Relaxed point defects in CdMg7Cu8P8 (Pm)

Each is one defect in a periodic cell, named by the atoms that it adds and removes. Nearby atoms may have rearranged, and its site needn't be the most stable one. Unless it was free, the lattice is the bulk crystal's, which may come from another functional.

One P vacancy (Cd4Cu32Mg28P31, charge +1), relaxed in r2SCAN:
95
Lattice="-0.0285 7.694 -7.0894 -0.0285 -7.694 -7.0894 -13.0837 0 -0.0069" pbc="T T T"
Cu -12.342 0.036 -13.708
Cu -5.776 -0.008 -13.746
P -8.194 -0.009 -13.334
P -1.676 -0.001 -13.316
Mg -6.79 -1.932 -11.921
Mg -0.28 -1.828 -11.852
Mg -6.808 1.916 -11.918
Mg -0.335 1.925 -11.905
P -4.959 -0.016 -11.501
P -11.426 0.019 -11.45
Cu -8.969 -0.014 -11.095
Cu -2.561 0.006 -11.084
Cu -10.567 1.933 -10.269
Cu -10.649 -1.941 -10.206
Cu -4.192 -1.938 -10.185
Cu -4.289 1.911 -10.208
P -8.244 -1.944 -9.786
P -1.776 -1.893 -9.792
P -1.822 1.917 -9.788
P -8.298 1.92 -9.727
Cd -12.978 -3.811 -9.385
Mg -6.373 -3.857 -9.35
Mg -6.378 -0.022 -9.347
Mg -6.375 3.856 -9.348
Cd -12.673 3.495 -9.162
Cd -12.61 0.427 -9.131
Mg -9.637 -3.857 -8.36
Mg -3.109 -3.837 -8.378
Mg -9.598 -0.079 -8.396
Mg -3.093 -0.012 -8.376
Mg -3.1 3.846 -8.377
Mg -9.591 3.932 -8.405
P -11.46 -5.775 -7.891
P -4.977 -5.775 -7.944
P -11.481 -1.902 -7.857
P -4.989 -1.926 -7.935
P -4.992 1.916 -7.945
P -11.489 5.734 -7.864
P -4.988 5.758 -7.94
Cu -0.87 -5.769 -7.56
Cu -0.847 -1.894 -7.561
Cu -7.383 -5.774 -7.535
Cu -7.401 -1.922 -7.527
Cu -7.389 1.926 -7.52
Cu -1.043 1.923 -7.464
Cu -7.399 5.75 -7.521
Cu -0.856 5.768 -7.539
Cu -5.765 0 -6.659
Cu -12.324 -3.878 -6.631
Cu -5.753 -3.855 -6.647
Cu -5.768 3.83 -6.65
Cu -12.344 3.903 -6.554
Cu -12.32 -0.048 -6.549
P -8.167 -3.853 -6.24
P -1.654 -3.843 -6.226
P -8.211 0.025 -6.248
P -1.629 -0.01 -6.211
P -8.222 3.813 -6.243
P -1.638 3.85 -6.218
Mg -9.994 -5.778 -5.82
Mg -3.515 -5.779 -5.816
Mg -9.982 -1.929 -5.788
Mg -3.515 -1.936 -5.809
Mg -10.129 1.915 -5.833
Mg -3.531 1.919 -5.803
Mg -9.993 5.767 -5.787
Mg -3.521 5.775 -5.806
Mg -0.259 -2.012 -4.771
Mg -6.756 -1.926 -4.833
Mg -6.788 1.918 -4.825
Mg -0.255 1.923 -4.817
P -11.411 -3.867 -4.366
P -4.928 -3.849 -4.409
P -11.401 0.023 -4.411
P -4.93 -0.001 -4.421
P -11.412 3.825 -4.418
P -4.937 3.839 -4.422
Cu -2.533 -3.87 -3.992
Cu -8.941 -3.837 -4.004
Cu -9 0.01 -3.994
Cu -2.531 -0.027 -4.003
Cu -9.008 3.829 -3.987
Cu -2.54 3.866 -4.006
Cu -10.628 -1.903 -3.134
Cu -4.156 -1.918 -3.106
Cu -10.618 1.929 -3.093
Cu -4.174 1.919 -3.113
P -1.747 -1.961 -2.699
P -8.214 -1.906 -2.696
P -8.213 1.919 -2.683
P -1.768 1.924 -2.719
Cd -12.95 -0.025 -2.291
Mg -6.344 0.001 -2.262
Mg -9.607 0.001 -1.275
Mg -3.081 -0.014 -1.288

One P vacancy (Cd4Cu32Mg28P31, charge -1), relaxed in r2SCAN:
95
Lattice="-0.0285 7.694 -7.0894 -0.0285 -7.694 -7.0894 -13.0837 0 -0.0069" pbc="T T T"
Cu -12.373 0.049 -13.686
Cu -5.777 -0.01 -13.749
P -8.194 0.002 -13.338
P -1.689 0.005 -13.301
Mg -6.797 -1.935 -11.926
Mg -0.279 -1.833 -11.862
Mg -6.809 1.916 -11.912
Mg -0.311 1.942 -11.874
P -11.438 0.031 -11.458
P -4.96 -0.014 -11.503
Cu -8.985 -0.007 -11.103
Cu -2.579 0.029 -11.062
Cu -10.522 1.951 -10.281
Cu -10.652 -1.932 -10.218
Cu -4.17 -1.939 -10.179
Cu -4.265 1.922 -10.202
P -8.245 -1.943 -9.792
P -1.761 -1.888 -9.786
P -1.794 1.933 -9.774
P -8.281 1.911 -9.727
Mg -6.372 -3.855 -9.352
Cd -12.942 -3.814 -9.375
Mg -6.385 -0.021 -9.352
Mg -6.393 3.853 -9.347
Cd -12.583 0.394 -9.104
Cd -12.488 3.406 -9.069
Mg -9.637 -3.876 -8.358
Mg -3.077 -3.831 -8.379
Mg -9.683 -0.093 -8.387
Mg -3.056 -0.01 -8.366
Mg -3.069 3.842 -8.374
Mg -9.675 3.934 -8.379
P -11.464 -5.762 -7.908
P -4.959 -5.775 -7.944
P -11.441 -2.029 -7.87
P -4.98 -1.921 -7.939
P -4.989 1.914 -7.945
P -4.987 5.751 -7.935
P -11.499 5.871 -7.856
Cu -0.819 -1.905 -7.555
Cu -0.864 5.739 -7.552
Cu -7.371 -5.774 -7.541
Cu -0.86 -5.752 -7.539
Cu -7.401 -1.918 -7.534
Cu -7.395 1.92 -7.527
Cu -1.048 1.901 -7.467
Cu -7.414 5.75 -7.524
Cu -5.745 -3.852 -6.652
Cu -5.784 0.001 -6.658
Cu -5.784 3.826 -6.656
Cu -12.302 -3.886 -6.598
Cu -12.319 -0.032 -6.592
Cu -12.301 3.937 -6.557
P -8.234 0.02 -6.259
P -8.144 -3.855 -6.239
P -1.653 -3.849 -6.214
P -1.659 -0.048 -6.175
P -8.226 3.814 -6.249
P -1.64 3.855 -6.208
Mg -10.229 1.933 -5.941
Mg -10.018 -5.758 -5.829
Mg -3.502 -5.771 -5.809
Mg -10.002 -1.956 -5.802
Mg -3.513 -1.938 -5.8
Mg -3.516 1.911 -5.807
Mg -10.02 5.791 -5.793
Mg -3.506 5.772 -5.803
Mg -0.248 -2.001 -4.769
Mg -6.775 -1.922 -4.83
Mg -6.807 1.919 -4.832
Mg -0.253 1.914 -4.846
P -11.394 -3.843 -4.386
P -4.94 -3.846 -4.409
P -11.415 0.012 -4.445
P -4.96 0.011 -4.413
P -11.407 3.836 -4.431
P -4.943 3.836 -4.421
Cu -2.551 -3.873 -3.978
Cu -8.931 -3.835 -4.003
Cu -9.03 0.009 -4.012
Cu -2.576 -0.045 -3.984
Cu -9.021 3.822 -4.005
Cu -2.554 3.878 -4.001
Cu -10.643 -1.901 -3.129
Cu -4.175 -1.92 -3.101
Cu -10.625 1.92 -3.137
Cu -4.135 1.923 -3.105
P -1.758 -1.959 -2.697
P -8.234 -1.904 -2.691
P -8.214 1.913 -2.69
P -1.74 1.924 -2.718
Cd -12.922 -0.03 -2.285
Mg -6.358 -0.002 -2.26
Mg -9.642 0.023 -1.272
Mg -3.061 -0.019 -1.285

One Mg vacancy (Cd4Cu32Mg27P32, charge -2), relaxed in r2SCAN:
95
Lattice="-0.0285 7.694 -7.0894 -0.0285 -7.694 -7.0894 -13.0837 0 -0.0069" pbc="T T T"
Cu -12.341 0.007 -13.67
Cu -5.777 0.001 -13.738
P -8.195 0.012 -13.302
P -1.663 -0.041 -13.336
Mg -6.793 -1.917 -11.899
Mg -0.268 -1.895 -11.927
Mg -6.793 1.923 -11.903
P -11.377 -0.043 -11.492
P -4.949 -0.002 -11.497
Cu -2.526 0.008 -11.111
Cu -8.994 -0.025 -11.045
Cu -10.606 -1.928 -10.177
Cu -4.179 -1.909 -10.194
Cu -10.65 1.929 -10.187
Cu -4.253 1.926 -10.199
P -1.776 -1.911 -9.808
P -8.236 1.921 -9.753
P -1.882 1.93 -9.771
P -8.209 -1.95 -9.746
Cd -13.001 0.166 -9.542
Cd -12.998 3.7 -9.537
Cd -12.923 -3.839 -9.335
Mg -6.363 -3.847 -9.334
Mg -6.384 0.001 -9.344
Mg -6.382 3.852 -9.342
Mg -3.075 -3.83 -8.354
Mg -9.667 -0.004 -8.352
Mg -3.103 0.027 -8.364
Mg -3.103 3.828 -8.365
Mg -9.664 3.854 -8.353
Mg -9.658 -3.847 -8.319
P -11.47 -5.777 -7.874
P -4.949 -5.767 -7.908
P -11.461 -1.915 -7.894
P -4.968 -1.91 -7.932
P -11.471 1.92 -7.885
P -5.009 1.925 -7.913
P -11.459 5.751 -7.897
P -4.969 5.762 -7.931
Cu -0.842 -1.886 -7.574
Cu -0.841 5.734 -7.586
Cu -7.378 -5.76 -7.511
Cu -7.384 -1.932 -7.505
Cu -7.414 1.931 -7.506
Cu -0.906 1.93 -7.522
Cu -7.385 5.781 -7.502
Cu -0.854 -5.778 -7.439
Cu -12.325 0.001 -6.681
Cu -12.323 3.837 -6.676
Cu -12.32 -3.879 -6.579
Cu -5.75 -3.847 -6.636
Cu -5.782 -0.001 -6.639
Cu -5.782 3.847 -6.632
P -8.167 -3.853 -6.211
P -1.635 -3.817 -6.247
P -8.193 -0.003 -6.213
P -1.649 0.004 -6.217
P -1.65 3.848 -6.215
P -8.192 3.854 -6.214
Mg -3.367 -5.775 -5.795
Mg -10.038 -1.934 -5.779
Mg -3.465 -1.947 -5.826
Mg -10.043 1.921 -5.774
Mg -3.502 1.926 -5.803
Mg -10.038 5.776 -5.779
Mg -3.467 5.793 -5.825
Mg -10.104 -5.776 -5.742
Mg -0.238 -1.957 -4.841
Mg -6.764 -1.927 -4.808
Mg -6.775 1.923 -4.815
Mg -0.255 1.922 -4.819
P -11.35 -3.813 -4.406
P -4.919 -3.842 -4.405
P -11.426 0.005 -4.419
P -4.926 0.003 -4.404
P -11.426 3.837 -4.419
P -4.926 3.85 -4.406
Cu -2.502 -3.859 -4.026
Cu -8.967 -3.833 -3.96
Cu -9.014 0.004 -3.954
Cu -2.54 0 -4.008
Cu -9.013 3.841 -3.964
Cu -2.541 3.849 -3.998
Cu -10.577 -1.925 -3.091
Cu -4.15 -1.926 -3.103
Cu -10.608 1.93 -3.067
Cu -4.162 1.933 -3.087
P -8.18 -1.9 -2.655
P -1.749 -1.927 -2.728
P -8.201 1.924 -2.667
P -1.752 1.926 -2.701
Cd -12.893 0 -2.249
Mg -6.336 0.008 -2.246
Mg -3.046 -0.011 -1.268
Mg -9.63 0.003 -1.23

One Cd vacancy (Cd3Cu32Mg28P32, charge -2), relaxed in r2SCAN:
95
Lattice="-0.0285 7.694 -7.0894 -0.0285 -7.694 -7.0894 -13.0837 0 -0.0069" pbc="T T T"
Cu -12.27 -0.003 -13.722
Cu -5.771 -0.002 -13.745
P -8.178 0 -13.316
P -1.658 0 -13.324
Mg -6.802 -1.924 -11.904
Mg -6.801 1.919 -11.904
Mg -0.241 -1.801 -11.802
Mg -0.238 1.798 -11.8
P -11.445 -0.001 -11.45
P -4.944 0 -11.495
Cu -2.52 -0.001 -11.085
Cu -9.02 -0.003 -11.046
Cu -10.695 -1.888 -10.15
Cu -4.202 -1.939 -10.186
Cu -10.696 1.896 -10.152
Cu -4.199 1.944 -10.187
P -8.247 -1.922 -9.762
P -1.805 -1.903 -9.793
P -8.247 1.923 -9.761
P -1.802 1.911 -9.793
Cd -12.94 -3.766 -9.366
Cd -12.938 3.78 -9.366
Mg -6.386 -3.837 -9.348
Mg -6.386 0.002 -9.346
Mg -6.386 3.841 -9.348
Mg -3.078 -3.821 -8.372
Mg -9.755 0.004 -8.359
Mg -3.021 0.003 -8.391
Mg -3.075 3.827 -8.374
Mg -9.683 -3.808 -8.324
Mg -9.682 3.814 -8.325
P -11.448 -5.764 -7.896
P -4.958 -5.762 -7.935
P -11.496 -1.908 -7.879
P -4.98 -1.916 -7.93
P -11.493 1.908 -7.88
P -4.979 1.915 -7.931
P -11.447 5.763 -7.897
P -4.958 5.763 -7.936
Cu -0.847 -1.888 -7.571
Cu -0.846 1.894 -7.572
Cu -7.379 -5.762 -7.522
Cu -0.825 -5.761 -7.516
Cu -7.406 -1.926 -7.519
Cu -7.405 1.933 -7.52
Cu -7.379 5.769 -7.524
Cu -0.824 5.77 -7.52
Cu -12.318 -0.001 -6.693
Cu -5.776 -0.002 -6.652
Cu -12.306 -3.863 -6.615
Cu -5.775 -3.842 -6.649
Cu -5.772 3.837 -6.65
Cu -12.301 3.861 -6.615
P -8.188 -3.859 -6.217
P -1.643 -3.853 -6.214
P -8.198 0.002 -6.241
P -1.636 0.001 -6.227
P -8.187 3.862 -6.218
P -1.64 3.857 -6.214
Mg -10.053 -5.828 -5.761
Mg -3.482 -5.769 -5.799
Mg -10.049 -1.938 -5.798
Mg -3.484 -1.926 -5.819
Mg -10.049 1.938 -5.798
Mg -3.484 1.926 -5.819
Mg -10.054 5.825 -5.76
Mg -3.482 5.766 -5.799
Mg -6.784 -1.925 -4.825
Mg -0.241 -1.928 -4.846
Mg -6.785 1.923 -4.825
Mg -0.24 1.93 -4.845
P -11.411 -3.853 -4.408
P -4.944 -3.832 -4.416
P -11.408 0 -4.427
P -4.929 0.001 -4.409
P -4.945 3.831 -4.417
P -11.411 3.852 -4.405
Cu -9.018 -3.863 -3.965
Cu -2.546 -3.874 -3.993
Cu -9.001 -0.002 -3.983
Cu -2.536 0 -4.016
Cu -9.018 3.859 -3.964
Cu -2.547 3.872 -3.992
Cu -10.596 -1.929 -3.088
Cu -4.148 -1.923 -3.106
Cu -10.597 1.936 -3.087
Cu -4.146 1.931 -3.105
P -8.202 -1.924 -2.673
P -1.736 -1.923 -2.716
P -8.203 1.923 -2.674
P -1.734 1.933 -2.714
Cd -12.882 0.007 -2.279
Mg -6.346 0.002 -2.256
Mg -9.601 0.003 -1.259
Mg -3.053 0.002 -1.286

One interstitial P atom (Cd4Cu32Mg28P33, charge +1), relaxed in r2SCAN:
97
Lattice="-0.0285 7.694 -7.0894 -0.0285 -7.694 -7.0894 -13.0837 0 -0.0069" pbc="T T T"
Cu -12.698 0.004 -14.072
Cu -5.768 -0.002 -13.744
P -8.127 0 -13.305
P -1.817 -0.001 -13.349
P -11.405 -0.02 -12.276
Mg -6.749 -1.944 -11.894
Mg -0.302 -1.85 -11.948
Mg -0.297 1.845 -11.942
Mg -6.753 1.946 -11.892
P -4.926 0.006 -11.477
Cu -2.55 0 -11.076
Cu -8.515 -0.004 -10.985
Cu -4.218 -1.929 -10.176
P -11.392 0.004 -10.187
Cu -4.212 1.938 -10.171
Cu -10.535 -2.089 -9.898
Cu -10.549 2.092 -9.897
P -1.825 -2.038 -9.824
P -1.829 2.035 -9.817
P -8.183 -1.96 -9.71
P -8.19 1.954 -9.703
Cd -12.874 -3.833 -9.35
Cd -12.881 3.84 -9.355
Mg -6.372 -3.86 -9.333
Mg -6.327 0.003 -9.298
Mg -6.369 3.853 -9.332
Cd -0.436 0.001 -9.071
Mg -3.126 -3.87 -8.364
Mg -3.126 3.877 -8.363
Mg -9.608 -3.932 -8.267
Mg -9.599 -0.005 -8.294
Mg -3.239 0.005 -8.323
Mg -9.614 3.935 -8.267
P -11.489 -5.793 -7.911
P -4.994 -5.759 -7.948
P -4.968 -1.929 -7.911
P -4.974 1.933 -7.906
P -11.497 5.789 -7.923
P -4.987 5.76 -7.949
P -11.456 -2.03 -7.7
P -11.463 2.023 -7.699
Cu -0.972 -5.707 -7.623
Cu -0.97 5.715 -7.624
Cu -7.384 -5.762 -7.511
Cu -0.869 -2.054 -7.462
Cu -7.357 -1.923 -7.483
Cu -7.373 1.919 -7.472
Cu -0.867 2.061 -7.467
Cu -7.377 5.768 -7.509
Cu -12.18 -0.008 -6.651
Cu -12.296 -3.96 -6.565
Cu -5.733 -3.851 -6.635
Cu -5.754 0 -6.613
Cu -5.739 3.848 -6.631
Cu -12.302 3.959 -6.568
P -1.654 -3.889 -6.217
P -8.126 -3.843 -6.191
P -8.147 -0.012 -6.184
P -1.624 0.003 -6.247
P -8.126 3.846 -6.193
P -1.659 3.883 -6.217
Mg -3.541 -5.769 -5.819
Mg -9.926 -5.721 -5.786
Mg -3.482 -1.919 -5.804
Mg -3.485 1.919 -5.804
Mg -9.925 5.715 -5.797
Mg -3.539 5.769 -5.822
Mg -9.943 -1.951 -5.706
Mg -9.935 1.928 -5.714
Mg -0.18 -1.972 -4.841
Mg -6.742 -1.922 -4.785
Mg -6.748 1.919 -4.784
Mg -0.186 1.972 -4.843
P -11.365 -3.908 -4.381
P -4.927 -3.845 -4.406
P -11.377 0.002 -4.401
P -4.919 0.005 -4.396
P -4.93 3.846 -4.404
P -11.364 3.901 -4.394
Cu -2.578 -3.82 -4.042
Cu -2.537 0.001 -4.009
Cu -2.581 3.815 -4.044
Cu -8.948 -3.848 -3.937
Cu -8.978 -0.008 -3.928
Cu -8.965 3.844 -3.947
Cu -10.6 -1.937 -3.082
Cu -4.201 -1.912 -3.115
Cu -4.201 1.924 -3.109
Cu -10.622 1.952 -3.088
P -1.785 -1.949 -2.772
P -1.785 1.96 -2.767
P -8.206 -1.925 -2.654
P -8.226 1.914 -2.657
Cd -13.029 0.004 -2.449
Mg -6.369 -0.001 -2.241
Mg -3.142 0.004 -1.315
Mg -9.65 0.002 -1.219

One interstitial P atom (Cd4Cu32Mg28P33, charge -1), loosely relaxed in r2SCAN:
97
Lattice="-0.0285 7.694 -7.0894 -0.0285 -7.694 -7.0894 -13.0837 0 -0.0069" pbc="T T T"
Cu -12.342 -0.002 -13.766
Cu -5.808 -0.03 -13.797
P -1.664 -0.056 -13.423
P -8.198 0.007 -13.338
Mg -0.282 -1.904 -11.953
Mg -6.805 -1.931 -11.911
Mg -6.854 1.919 -11.948
Mg -0.254 1.916 -11.863
P -5.043 -0.074 -11.575
P -11.361 -0.005 -11.601
Cu -2.659 -0.2 -11.302
Cu -8.975 0.014 -11.053
P -2.504 1.941 -10.463
Cu -4.236 -1.919 -10.223
Cu -4.751 1.914 -10.228
Cu -10.567 -1.911 -10.149
Cu -10.618 1.926 -10.126
P -1.787 -1.859 -9.841
P -8.225 -1.909 -9.743
P -8.241 1.924 -9.732
Mg -6.366 -3.842 -9.356
Cd -12.702 -0.253 -9.42
Mg -6.394 -0.032 -9.351
Mg -6.391 3.876 -9.352
Cd -12.715 4.098 -9.416
Cd -12.971 -3.82 -9.331
P -0.809 1.909 -9.266
Mg -2.981 0.115 -8.466
Mg -2.993 3.74 -8.469
Mg -3.125 -3.807 -8.412
Mg -9.648 -3.848 -8.34
Mg -9.604 0.038 -8.273
Mg -9.609 3.812 -8.276
P -4.967 -1.898 -7.976
P -4.965 5.742 -7.976
P -11.45 -5.775 -7.893
P -4.947 -5.773 -7.949
P -4.978 1.92 -7.91
P -11.419 -1.91 -7.827
P -11.42 5.755 -7.837
P -11.325 1.918 -7.706
Cu -7.353 -5.772 -7.549
Cu -0.884 -5.767 -7.486
Cu -7.376 -1.923 -7.521
Cu -0.862 -1.89 -7.544
Cu -7.4 1.925 -7.471
Cu -0.873 5.742 -7.54
Cu -7.372 5.763 -7.522
Cu -0.722 1.931 -7.055
Cu -12.31 -3.863 -6.667
Cu -5.787 -3.83 -6.707
Cu -5.729 0.008 -6.651
Cu -5.727 3.831 -6.644
Cu -12.209 -0.019 -6.504
Cu -12.198 3.865 -6.514
P -1.635 -3.784 -6.339
P -8.17 -3.859 -6.248
P -8.117 -0.02 -6.175
P -1.606 -0.021 -6.187
P -8.122 3.868 -6.18
P -1.61 3.873 -6.192
Mg -3.514 -1.815 -5.894
Mg -3.514 5.674 -5.893
Mg -10.002 -5.772 -5.801
Mg -3.472 -5.769 -5.826
Mg -3.429 1.923 -5.808
Mg -9.969 -1.916 -5.746
Mg -9.911 1.923 -5.681
Mg -9.971 5.759 -5.75
Mg -0.251 -1.949 -4.861
Mg -6.77 -1.919 -4.819
Mg -6.708 1.919 -4.807
Mg -0.083 1.928 -4.641
P -11.334 -3.847 -4.5
P -5.012 -3.777 -4.488
P -4.902 0.011 -4.406
P -4.907 3.835 -4.41
P -11.355 -0.033 -4.309
P -11.356 3.878 -4.311
Cu -2.623 -3.626 -4.23
Cu -8.945 -3.857 -3.968
Cu -2.518 -0.027 -4
Cu -2.533 3.886 -4.008
Cu -8.934 -0.006 -3.93
Cu -8.93 3.849 -3.931
Cu -10.541 -1.94 -3.064
Cu -4.195 -1.917 -3.133
Cu -10.561 1.924 -3.055
Cu -4.13 1.923 -3.113
P -1.757 -1.977 -2.747
P -8.194 -1.937 -2.653
P -8.171 1.922 -2.673
P -1.743 1.94 -2.708
Mg -6.337 -0.005 -2.266
Cd -12.953 -0.015 -2.249
Mg -9.62 0 -1.251
Mg -3.096 -0.029 -1.319

One interstitial Mg atom (Cd4Cu32Mg29P32, charge +2), relaxed in r2SCAN:
97
Lattice="-0.0285 7.694 -7.0894 -0.0285 -7.694 -7.0894 -13.0837 0 -0.0069" pbc="T T T"
Cu -5.827 0 -13.764
Cu -12.272 -0.007 -13.691
P -1.758 0.005 -13.577
P -8.193 0.001 -13.275
Mg -6.808 -1.966 -11.879
Mg -6.81 1.965 -11.88
P -5.093 0.003 -11.529
P -11.279 -0.009 -11.393
Cd -0.706 0.014 -11.346
Cu -8.801 -0.007 -10.994
Cu -3.067 -0.001 -10.716
Cu -4.286 -2.026 -10.127
Cu -10.562 -1.903 -10.131
Cu -10.564 1.902 -10.134
Cu -4.277 2.036 -10.126
P -1.763 -1.879 -9.808
P -1.764 1.895 -9.805
P -8.201 -1.943 -9.701
P -8.202 1.937 -9.702
Cd -12.87 -3.88 -9.308
Mg -6.374 -3.863 -9.314
Mg -6.351 0.002 -9.297
Cd -12.864 3.898 -9.304
Mg -6.375 3.868 -9.313
Mg -12.575 -0.002 -9.049
Mg -3.147 -3.894 -8.365
Mg -3.145 3.909 -8.361
Mg -9.596 -3.86 -8.294
Mg -9.511 0.001 -8.294
Mg -9.593 3.857 -8.292
Mg -3.153 0.004 -8.194
P -4.997 -5.762 -7.919
P -4.961 -1.934 -7.885
P -4.959 1.942 -7.885
P -4.997 5.771 -7.92
P -11.447 -5.766 -7.807
P -11.402 -1.884 -7.848
P -11.399 1.878 -7.849
P -11.445 5.758 -7.803
Cu -0.814 -1.895 -7.555
Cu -0.812 1.904 -7.554
Cu -7.404 -5.761 -7.487
Cu -0.842 -5.726 -7.535
Cu -7.365 -1.918 -7.468
Cu -7.362 1.927 -7.47
Cu -0.837 5.746 -7.537
Cu -7.403 5.77 -7.486
Cu -12.165 -3.753 -6.659
Cu -12.158 3.738 -6.651
Cu -5.75 -3.845 -6.622
Cu -5.723 0.001 -6.601
Cu -5.747 3.846 -6.622
Cu -12.24 -0.002 -6.482
P -1.657 -3.777 -6.279
P -1.649 3.789 -6.278
P -8.151 -3.837 -6.174
P -8.117 0.002 -6.155
P -1.591 0.003 -6.21
P -8.147 3.839 -6.174
Mg -3.527 -5.806 -5.802
Mg -3.497 -1.926 -5.765
Mg -3.492 1.932 -5.765
Mg -3.523 5.811 -5.801
Mg -9.969 -5.779 -5.728
Mg -9.952 -1.887 -5.728
Mg -9.951 1.881 -5.73
Mg -9.964 5.767 -5.727
Mg -0.193 -5.193 -4.835
Mg -6.746 -1.927 -4.772
Mg -0.222 -1.895 -4.8
Mg -6.743 1.927 -4.772
Mg -0.221 1.897 -4.8
Mg -0.175 5.214 -4.842
P -11.306 -3.783 -4.359
P -4.911 -3.843 -4.392
P -4.89 0.003 -4.372
P -11.307 3.773 -4.356
P -4.907 3.848 -4.392
P -11.371 -0.005 -4.321
Cu -2.529 -3.868 -4.006
Cu -2.501 -0.001 -4.001
Cu -2.524 3.877 -4.01
Cu -8.921 -3.847 -3.913
Cu -8.952 -0.004 -3.909
Cu -8.919 3.836 -3.914
Cu -4.194 -1.933 -3.094
Cu -4.19 1.945 -3.093
Cu -10.572 -1.908 -3.016
Cu -10.573 1.906 -3.018
P -1.753 -1.949 -2.727
P -1.755 1.964 -2.729
P -8.196 -1.922 -2.629
P -8.195 1.917 -2.629
Cd -12.939 0.013 -2.236
Mg -6.375 0.002 -2.245
Mg -3.21 0.005 -1.396
Mg -9.602 0.001 -1.201

One interstitial Cu atom (Cd4Cu33Mg28P32, charge +1), loosely relaxed in r2SCAN:
97
Lattice="-0.0285 7.694 -7.0894 -0.0285 -7.694 -7.0894 -13.0837 0 -0.0069" pbc="T T T"
Cu -5.799 -0.005 -13.752
Cu -12.355 -0.003 -13.678
P -8.2 -0.001 -13.301
P -1.72 0.012 -13.329
Mg -0.452 1.919 -12.105
Mg -0.289 -1.974 -11.952
Mg -6.793 -1.931 -11.905
Mg -6.796 1.922 -11.91
P -4.964 -0.002 -11.522
P -11.458 0.049 -11.427
Cu -8.978 -0.048 -11.057
Cu -2.608 0.014 -11.1
Cu -10.611 -1.937 -10.16
Cu -4.259 -1.907 -10.212
Cu -10.319 1.913 -10.216
Cu -4.299 1.925 -10.219
Cu -12.591 1.92 -9.855
P -1.853 -1.968 -9.845
P -8.234 -1.931 -9.751
P -1.813 1.928 -9.845
P -8.135 1.918 -9.725
Cd -12.928 -3.884 -9.357
Mg -6.383 -3.843 -9.354
Cd -12.923 -0.476 -9.316
Mg -6.366 -0.02 -9.348
Mg -6.365 3.868 -9.346
Cd -12.925 4.331 -9.319
Mg -3.145 -3.86 -8.395
Mg -3.11 0.022 -8.401
Mg -3.113 3.833 -8.402
Mg -9.621 -3.864 -8.333
Mg -9.616 -0.014 -8.31
Mg -9.617 3.858 -8.308
P -5.002 -5.768 -7.957
P -4.987 -1.92 -7.946
P -11.42 1.919 -7.854
P -4.961 1.924 -7.943
P -4.988 5.77 -7.945
P -11.475 -5.775 -7.847
P -11.421 -1.988 -7.799
P -11.422 5.824 -7.798
Cu -0.904 -5.762 -7.612
Cu -0.818 1.93 -7.605
Cu -7.404 -5.761 -7.515
Cu -0.981 -2.003 -7.478
Cu -7.396 -1.929 -7.509
Cu -7.355 1.926 -7.488
Cu -7.397 5.767 -7.507
Cu -0.986 5.857 -7.488
Cu -5.773 -3.842 -6.654
Cu -5.752 -0.002 -6.655
Cu -12.324 -3.858 -6.585
Cu -12.266 0.005 -6.63
Cu -12.266 3.834 -6.629
Cu -5.746 3.844 -6.641
P -1.626 0.013 -6.274
P -1.627 3.839 -6.278
P -1.691 -3.856 -6.236
P -8.176 -3.846 -6.207
P -8.156 0 -6.198
P -8.152 3.841 -6.199
Mg -9.996 -5.776 -5.783
Mg -3.569 -5.769 -5.826
Mg -3.524 -1.912 -5.825
Mg -3.496 1.925 -5.842
Mg -3.523 5.76 -5.826
Mg -9.98 -1.922 -5.721
Mg -9.985 1.919 -5.75
Mg -9.974 5.76 -5.725
Mg -0.261 -1.878 -4.861
Mg -0.236 1.921 -4.862
Mg -6.77 -1.918 -4.814
Mg -6.756 1.922 -4.808
P -4.934 -3.838 -4.431
P -11.404 -0.01 -4.388
P -4.918 0.004 -4.422
P -11.404 3.85 -4.388
P -4.911 3.848 -4.416
P -11.428 -3.908 -4.333
Cu -2.537 0.027 -4.065
Cu -2.531 3.826 -4.066
Cu -2.58 -3.864 -4.005
Cu -8.952 -3.817 -3.961
Cu -8.976 3.836 -3.954
Cu -8.981 0.004 -3.945
Cu -10.583 -1.913 -3.062
Cu -4.236 -1.92 -3.123
Cu -10.609 1.93 -3.072
Cu -4.186 1.926 -3.128
P -1.827 -1.867 -2.757
P -1.772 1.93 -2.752
P -8.209 -1.922 -2.66
P -8.213 1.923 -2.665
Mg -6.359 0 -2.265
Cd -12.901 0.05 -2.268
Mg -3.118 0.023 -1.306
Mg -9.595 0.018 -1.242
